Relaxed point defects in LuNaO2 (R-3m)

Each is one defect in a periodic cell, named by the atoms that it adds and removes. Nearby atoms may have rearranged, and its site needn't be the most stable one. Unless it was free, the lattice is the bulk crystal's, which may come from another functional.

One O vacancy (Lu15Na15O29), relaxed in r2SCAN:
59
Lattice="-4.9755 8.6177 0 8.2924 0.9575 5.4804 -8.2924 -2.8726 -16.4412" pbc="T T T"
Na -4.996 -0.966 -13.688
Na -6.639 1.908 -13.689
Na -8.301 4.784 -13.691
O -6.622 0.006 -12.098
O -3.319 0.005 -12.116
O -8.299 2.868 -12.12
O -4.974 2.867 -12.123
O -6.635 5.744 -12.122
O -9.944 5.751 -12.103
Lu -3.307 -1.913 -10.964
Lu -4.969 0.968 -10.952
Lu -6.636 3.827 -10.966
Lu -4.978 6.699 -10.95
O -4.966 -0.953 -9.789
O -1.663 -0.95 -9.821
O -6.635 1.917 -9.8
O -3.31 1.922 -9.801
O -8.291 4.787 -9.803
O -4.976 4.774 -9.825
Na -3.3 -0.003 -8.211
Na -0.002 0.025 -8.234
Na -4.974 2.889 -8.214
Na -1.666 2.87 -8.218
Na -6.658 5.728 -8.236
Na -3.296 5.73 -8.235
O -1.672 0.961 -6.617
O -3.321 3.816 -6.617
Lu -3.32 1.913 -5.468
Lu -0.001 1.911 -5.478
Lu -1.662 4.788 -5.479
Lu -1.69 -0.942 -5.446
Lu 1.691 -0.939 -5.446
Lu -4.978 4.752 -5.446
O 0 -0.009 -4.326
O -1.658 2.873 -4.313
O -3.324 5.749 -4.326
Na -1.658 0.965 -2.727
Na 1.661 0.969 -2.729
Na -3.311 3.823 -2.729
Na 0.002 3.827 -2.741
Na -4.975 6.706 -2.739
Na -1.65 6.702 -2.731
O 0 1.914 -1.16
O 3.32 1.917 -1.152
O -1.653 4.791 -1.164
O -3.317 7.661 -1.162
O 1.661 4.777 -1.144
O -0.008 7.667 -1.144
Lu 3.307 -0.001 -0.002
Lu -1.657 2.876 -0.003
Lu 1.652 2.864 -0.001
Lu -3.315 5.746 -0.007
Lu 0.003 5.747 -0.001
O 1.66 0.958 1.144
O 4.967 0.954 1.176
O -0.001 3.831 1.161
O 3.31 3.824 1.176
O -1.66 6.701 1.159
O 1.664 6.706 1.155
